Relaxed surfaces of LaZnGa3 (I4mm)

Miller indices refer to the conventional cell with roughly a = 4.4 Å, c = 10.6 Å. A slab's termination, or an adsorbate's site, needn't be the most stable one. Unless it was free, the lattice is the bulk crystal's, which may come from another functional.

A (112) slab (9 Ga, 3 La and 3 Zn atoms), relaxed in RPBE with the first 9 atoms held:
15
Lattice="6.1773 0 0 0 6.2959 0 0 0 22.3249" pbc="T T F"
Ga 2.675 0 6.66
Ga 4.593 1.778 6.985
Ga 4.593 4.518 6.985
La 1.493 3.148 7.256
Zn 0.253 0 7.575
Ga 4.005 3.148 9.279
La 2.976 0 9.888
Ga 6.077 1.574 9.881
Ga 6.077 4.722 9.881
Zn 1.833 3.148 10.484
Ga 5.688 0 12.301
La 4.487 3.148 12.474
Ga 1.383 1.814 12.773
Ga 1.383 4.482 12.773
Zn 3.202 0 13.049

A (112) slab with C added as an adsorbate (1 C, 9 Ga, 3 La and 3 Zn atoms), relaxed in RPBE with the first 9 atoms held:
16
Lattice="6.1773 0 0 0 6.2959 0 0 0 22.3249" pbc="T T F"
Zn 3.217 0 6.766
Ga 1.392 1.808 7.013
Ga 1.392 4.487 7.013
La 4.506 3.148 7.341
Ga 5.698 0 7.522
Zn 1.864 3.148 9.279
La 2.976 0 9.937
Ga 6.077 1.574 9.944
Ga 6.077 4.722 9.944
Ga 4.072 3.232 10.561
C 2.815 0.816 12.278
Zn 0.081 5.828 12.292
La 1.365 2.672 12.6
Ga 4.644 1.462 12.706
Ga 4.601 4.022 13.168
Ga 2.476 5.467 13.241

A (112) slab with C added as an adsorbate (1 C, 9 Ga, 3 La and 3 Zn atoms), relaxed in RPBE with the first 9 atoms held:
16
Lattice="6.1773 0 0 0 6.2959 0 0 0 22.3249" pbc="T T F"
Zn 3.217 0 6.766
Ga 1.392 1.808 7.013
Ga 1.392 4.487 7.013
La 4.506 3.148 7.341
Ga 5.698 0 7.522
Zn 1.864 3.148 9.279
La 2.976 0 9.937
Ga 6.077 1.574 9.944
Ga 6.077 4.722 9.944
Ga 4.087 3.176 10.487
Zn 0.342 6.117 12.108
C 2.222 0.525 12.219
La 1.8 2.836 12.605
Ga 4.908 1.665 12.752
Ga 5.051 4.148 13.002
Ga 3.411 5.952 13.48

A (112) slab (9 Ga, 3 La and 3 Zn atoms), relaxed in RPBE with the first 9 atoms held:
15
Lattice="6.1773 0 0 0 6.2959 0 0 0 22.3249" pbc="T T F"
Zn 3.217 0 6.766
Ga 1.392 1.808 7.013
Ga 1.392 4.487 7.013
La 4.506 3.148 7.341
Ga 5.698 0 7.522
Zn 1.864 3.148 9.279
La 2.976 0 9.937
Ga 6.077 1.574 9.944
Ga 6.077 4.722 9.944
Ga 4.04 3.147 10.505
Zn 0.261 6.293 12.249
La 1.496 3.145 12.554
Ga 4.602 1.786 12.839
Ga 4.601 4.504 12.839
Ga 2.69 6.292 13.162

A (112) slab with O added as an adsorbate (9 Ga, 3 La, 1 O and 3 Zn atoms), relaxed in RPBE with the first 9 atoms held:
16
Lattice="6.1773 0 0 0 6.2959 0 0 0 22.3249" pbc="T T F"
Ga 2.675 0 6.66
Ga 4.593 1.778 6.985
Ga 4.593 4.518 6.985
La 1.493 3.148 7.256
Zn 0.253 0 7.575
Ga 4.005 3.148 9.279
La 2.976 0 9.888
Ga 6.077 1.574 9.881
Ga 6.077 4.722 9.881
Zn 1.817 3.155 10.525
Ga 5.74 6.241 12.169
La 4.355 3.212 12.648
Ga 1.362 1.655 12.662
Zn 3.37 0.148 13.205
Ga 1.102 4.218 13.213
O 2.924 4.586 13.746

A (112) slab with O added as an adsorbate (9 Ga, 3 La, 1 O and 3 Zn atoms), relaxed in RPBE with the first 9 atoms held:
16
Lattice="6.1773 0 0 0 6.2959 0 0 0 22.3249" pbc="T T F"
Zn 3.217 0 6.766
Ga 1.392 1.808 7.013
Ga 1.392 4.487 7.013
La 4.506 3.148 7.341
Ga 5.698 0 7.522
Zn 1.864 3.148 9.279
La 2.976 0 9.937
Ga 6.077 1.574 9.944
Ga 6.077 4.722 9.944
Ga 4.05 3.159 10.5
Zn 0.141 6.278 12.157
La 1.566 3.193 12.637
Ga 4.559 1.699 12.699
Ga 4.802 4.33 13.119
Ga 2.408 0.274 13.348
O 2.967 4.745 13.67

A (112) slab with CO added as an adsorbate (1 C, 9 Ga, 3 La, 1 O and 3 Zn atoms), relaxed in RPBE with the first 9 atoms held:
17
Lattice="6.1773 0 0 0 6.2959 0 0 0 22.3249" pbc="T T F"
Ga 2.675 0 6.66
Ga 4.593 1.778 6.985
Ga 4.593 4.518 6.985
La 1.493 3.148 7.256
Zn 0.253 0 7.575
Ga 4.005 3.148 9.279
La 2.976 0 9.888
Ga 6.077 1.574 9.881
Ga 6.077 4.722 9.881
Zn 1.827 3.145 10.502
Ga 5.676 0.005 12.276
La 4.516 3.156 12.533
Ga 1.38 1.807 12.813
Ga 1.381 4.493 12.793
Zn 3.206 0.001 13.088
C 5.298 3.35 15.139
O 5.647 3.439 16.229

A (112) slab with CO added as an adsorbate (1 C, 9 Ga, 3 La, 1 O and 3 Zn atoms), relaxed in RPBE with the first 9 atoms held:
17
Lattice="6.1773 0 0 0 6.2959 0 0 0 22.3249" pbc="T T F"
Zn 3.217 0 6.766
Ga 1.392 1.808 7.013
Ga 1.392 4.487 7.013
La 4.506 3.148 7.341
Ga 5.698 0 7.522
Zn 1.864 3.148 9.279
La 2.976 0 9.937
Ga 6.077 1.574 9.944
Ga 6.077 4.722 9.944
Ga 4.043 3.148 10.512
Zn 0.265 0.002 12.223
La 1.474 3.151 12.617
Ga 4.598 1.779 12.842
Ga 4.598 4.519 12.837
Ga 2.68 0.001 13.193
C 0.551 3.211 15.193
O 0.162 3.239 16.272
